Relaxed structures: Im-3m Mo(110) on P63/mmc Tm(0001)

8 cells of Mo(110) on 5 of Tm(0001), with [001] along [1-100]; the film is strained by −0.4% and −2.4% in the plane and +1.0% along its normal. The learned potential PET-MAD placed the film on the substrate, for up to three pairs of terminations. DFT then relaxed up to 6 Å on each side of the interface, with the rest of the substrate held and the rest of the film rigid, and the same atoms of each slab alone.

The interface (Mo48Tm25), relaxed in r2SCAN+rVV10:
73
Lattice="0 6.1451 0 -8.8697 -3.0725 0 0 0 38.4" pbc="T T F"
Tm -7.095 -2.062 6.557
Tm -5.321 1.011 6.557
Tm -1.773 1.011 6.557
Tm -3.547 4.083 6.557
Tm 0.001 4.083 6.557
Tm -5.321 -1.027 9.343
Tm -7.095 2.046 9.343
Tm -3.547 2.046 9.343
Tm 0.001 2.046 9.343
Tm -1.773 5.118 9.343
Tm -7.096 -2.048 12.242
Tm -5.322 1.024 12.242
Tm -1.774 1.024 12.242
Tm -3.548 4.097 12.242
Tm 0 4.097 12.242
Tm -5.321 -1.043 14.983
Tm -7.085 2.033 14.988
Tm -3.541 2.012 15.009
Tm -0.002 2.03 14.981
Tm -1.772 5.101 14.972
Tm -8.857 1.071 17.837
Tm -7.135 -1.954 17.851
Tm -5.352 0.968 17.893
Tm -1.74 0.962 17.881
Tm -3.542 4.265 17.882
Mo -5.625 -1.239 20.364
Mo -7.824 0.218 20.406
Mo -3.459 0.271 20.367
Mo -7.938 3.283 20.425
Mo -1.293 4.927 20.378
Mo -5.697 1.86 20.512
Mo -1.186 1.873 20.47
Mo -3.442 3.3 20.509
Mo -7.872 -1.256 22.641
Mo -5.666 0.269 22.649
Mo -1.237 0.271 22.645
Mo -7.901 1.821 22.64
Mo -1.217 3.34 22.644
Mo -3.45 4.89 22.646
Mo -3.446 1.821 22.657
Mo -5.678 3.344 22.653
Mo -5.666 -1.256 24.893
Mo -7.88 0.269 24.888
Mo -3.449 0.27 24.893
Mo -5.67 1.815 24.886
Mo -1.229 1.817 24.886
Mo -7.888 3.34 24.889
Mo -3.448 3.343 24.886
Mo -1.238 4.89 24.89
Mo -7.884 -1.262 27.13
Mo -5.667 0.275 27.13
Mo -1.232 0.275 27.13
Mo -7.884 1.811 27.13
Mo -3.45 1.811 27.13
Mo -5.667 3.347 27.13
Mo -1.232 3.347 27.13
Mo -3.45 4.883 27.13
Mo -5.666 -1.265 29.375
Mo -7.884 0.272 29.375
Mo -3.449 0.272 29.375
Mo -5.666 1.808 29.375
Mo -1.231 1.808 29.375
Mo -7.884 3.344 29.375
Mo -3.449 3.344 29.375
Mo -1.231 4.88 29.375
Mo -7.886 -1.263 31.534
Mo -5.668 0.273 31.534
Mo -1.234 0.273 31.534
Mo -7.886 1.81 31.534
Mo -3.451 1.81 31.534
Mo -5.668 3.346 31.534
Mo -1.234 3.346 31.534
Mo -3.451 4.882 31.534

The strained slab of Im-3m Mo(110) alone (Mo48), relaxed in r2SCAN+rVV10:
48
Lattice="0 6.1451 0 -8.8697 -3.0725 0 0 0 25.6" pbc="T T F"
Mo -5.671 -1.271 7.282
Mo -7.888 0.265 7.282
Mo -3.452 0.265 7.281
Mo -5.671 1.801 7.281
Mo -1.236 1.801 7.281
Mo -7.888 3.337 7.281
Mo -3.453 3.338 7.281
Mo -1.236 4.874 7.281
Mo -7.889 -1.271 9.423
Mo -5.671 0.266 9.423
Mo -1.236 0.266 9.423
Mo -7.888 1.802 9.423
Mo -3.453 1.802 9.422
Mo -5.671 3.338 9.422
Mo -1.236 3.338 9.423
Mo -3.454 4.874 9.423
Mo -5.67 -1.271 11.674
Mo -7.888 0.266 11.674
Mo -3.453 0.266 11.674
Mo -5.67 1.802 11.674
Mo -1.235 1.802 11.674
Mo -7.888 3.338 11.675
Mo -3.453 3.338 11.674
Mo -1.236 4.875 11.674
Mo -7.888 -1.27 13.917
Mo -5.67 0.266 13.917
Mo -1.236 0.266 13.917
Mo -7.888 1.802 13.917
Mo -3.453 1.802 13.917
Mo -5.67 3.339 13.917
Mo -1.236 3.339 13.917
Mo -3.453 4.875 13.917
Mo -5.67 -1.273 16.162
Mo -7.887 0.263 16.162
Mo -3.452 0.263 16.162
Mo -5.67 1.799 16.162
Mo -1.235 1.799 16.162
Mo -7.887 3.336 16.162
Mo -3.452 3.336 16.162
Mo -1.235 4.872 16.162
Mo -7.889 -1.272 18.321
Mo -5.672 0.265 18.321
Mo -1.237 0.265 18.321
Mo -7.889 1.801 18.321
Mo -3.454 1.801 18.321
Mo -5.672 3.337 18.321
Mo -1.237 3.337 18.321
Mo -3.454 4.873 18.321
